Relaxed crystal structures

FeTiO3 (P-1), relaxed in r2SCAN+U:
{"group": "P-1", "cell": {"a": 5.08, "b": 5.089, "c": 5.495, "alpha": 91.98, "beta": 115.54, "gamma": 119.1}, "sites": [["Fe", "2i", 0.2106, 0.3535, 0.0666], ["Ti", "2i", 0.21, 0.8541, 0.5606], ["O", "2i", 0.0056, 0.5655, 0.733], ["O", "2i", 0.2745, 0.2208, 0.7401], ["O", "2i", 0.3367, 0.0515, 0.272]]}

FeTi2O5 (Cc), relaxed in r2SCAN+U:
{"group": "Cc", "cell": {"a": 10.282, "b": 5.088, "c": 7.037, "beta": 110.99}, "sites": [["Ti", "4a", 0, -0.0067, 0], ["Fe", "4a", 0.3653, -0.0135, 0.7692], ["Ti", "4a", 0.6348, -0.0064, 0.722], ["O", "4a", 0.0908, 0.3332, 0.9495], ["O", "4a", 0.9269, 0.6674, 0.0495], ["O", "4a", 0.311, 0.6205, 0.8432], ["O", "4a", 0.6797, 0.6723, 0.6403], ["O", "4a", 0.5119, 0.3203, 0.7399]]}

FeTiO3 (C2/c), relaxed in r2SCAN+U:
{"group": "C2/c", "cell": {"a": 5.231, "b": 8.73, "c": 9.561, "beta": 90.36}, "sites": [["Fe", "8f", 0.0041, 0.1871, 0.4498], ["Ti", "4e", 0, 0.5199, 0.25], ["Ti", "4e", 0, 0.8657, 0.25], ["O", "8f", 0.1195, 0.3019, 0.6272], ["O", "8f", 0.178, -0.0164, 0.6393], ["O", "8f", 0.1816, 0.3715, 0.1424]]}

FeTiO3 (Pnma), relaxed in r2SCAN+U:
{"group": "Pbnm", "cell": {"a": 5.198, "b": 5.23, "c": 7.476}, "sites": [["Fe", "4c", 1.0105, 0.0361, 0.25], ["Ti", "4b", 0, 0.5, 0], ["O", "4c", 0.1055, 0.4406, 0.25], ["O", "8d", 0.6754, 0.3198, 0.0572]]}

FeTi2O5 (P1), relaxed in r2SCAN+U:
{"group": "P1", "cell": {"a": 5.661, "b": 5.107, "c": 7.129, "alpha": 89.4, "beta": 108.46, "gamma": 63.62}, "sites": [["Fe", "1a", 0, 0, 0], ["Ti", "1a", 0.0166, -0.0174, 0.5118], ["Ti", "1a", 0.7386, 0.6255, 0.7778], ["Fe", "1a", 0.2747, 0.3772, 0.7128], ["Ti", "1a", 0.2615, 0.3567, 0.208], ["Ti", "1a", 0.7334, 0.6272, 0.2722], ["O", "1a", 0.1731, 0.2781, 0.9518], ["O", "1a", 0.8211, 0.7277, 0.0466], ["O", "1a", 0.1401, 0.608, 0.4178], ["O", "1a", 0.8344, 0.419, 0.5461], ["O", "1a", 0.6374, 0.3581, 0.8423], ["O", "1a", 0.3894, 0.6369, 0.1579], ["O", "1a", 0.3829, 0.9419, 0.6481], ["O", "1a", 0.6176, 0.0283, 0.3351], ["O", "1a", 0.9774, 0.8202, 0.7281], ["O", "1a", 0.0029, 0.2143, 0.262]]}
